Relaxed point defects in BaOsO3 (Pm-3m)

Each is one defect in a periodic cell, named by the atoms that it adds and removes. Nearby atoms may have rearranged, and its site needn't be the most stable one. Unless it was free, the lattice is the bulk crystal's, which may come from another functional.

One O vacancy (Ba12O35Os12), relaxed in PBEsol:
59
Lattice="3.9857 7.9713 3.9857 3.9857 3.9857 -7.9713 -7.9713 3.9857 3.9857" pbc="T T T"
Ba 1.993 5.978 -5.978
O 1.991 4.034 -4.033
O -0.106 5.991 -3.988
O 3.998 6.003 -3.98
Os -3.753 7.973 -3.987
Os -0.233 7.969 -3.984
O 1.98 7.954 -4.009
Os 3.996 7.991 -3.971
O 3.986 9.964 -3.986
O 0 3.986 -1.993
Ba 1.966 6.016 -2.024
O -3.87 7.981 -2.007
O -0.096 7.976 -1.995
O 3.955 7.983 -1.986
Ba 1.963 9.93 -2.016
Ba 6.01 10.007 -2.021
O 3.971 11.949 -2.012
O 0 11.957 -1.993
Ba -1.985 5.926 -1.926
Ba -1.985 10.023 -1.933
O 0.106 1.98 0.002
O -1.991 3.937 0.047
Os 0.015 3.967 0.018
O 1.976 4.048 0.001
O -3.986 5.978 0
O -0.032 5.963 0.023
Os -3.975 7.99 -0.019
Os -0.014 7.968 0.002
O 1.993 7.971 0
Os 3.999 7.974 -0.002
O -0.011 9.978 0.012
O 4.017 9.98 -0.023
O 2.01 11.894 -0.001
O -1.949 12.013 0.042
Os 0.037 11.974 0.016
Os 3.971 11.975 -0.018
O 0.122 13.963 0.002
O -1.996 7.963 0.063
Ba -5.986 6.031 1.926
O -4.101 3.976 2.007
O 0.014 3.993 2.012
Ba -2.024 5.936 2.021
Ba 2.023 6.012 2.016
O -4.04 7.986 1.971
O 0.031 7.96 1.986
O 4.082 7.967 1.995
Ba 2.02 9.926 2.024
Ba -1.993 9.964 1.993
O 0.054 11.942 2.015
O -2.036 7.915 3.943
O -1.989 11.965 3.922
O -4.108 5.965 3.984
Os -4.022 7.954 3.97
Os -0.01 7.951 3.971
O 2.006 7.989 4.009
O -0.012 9.94 3.98
O -3.974 9.95 3.973
Os -0.011 11.938 4.005
Ba -2.001 9.906 5.919
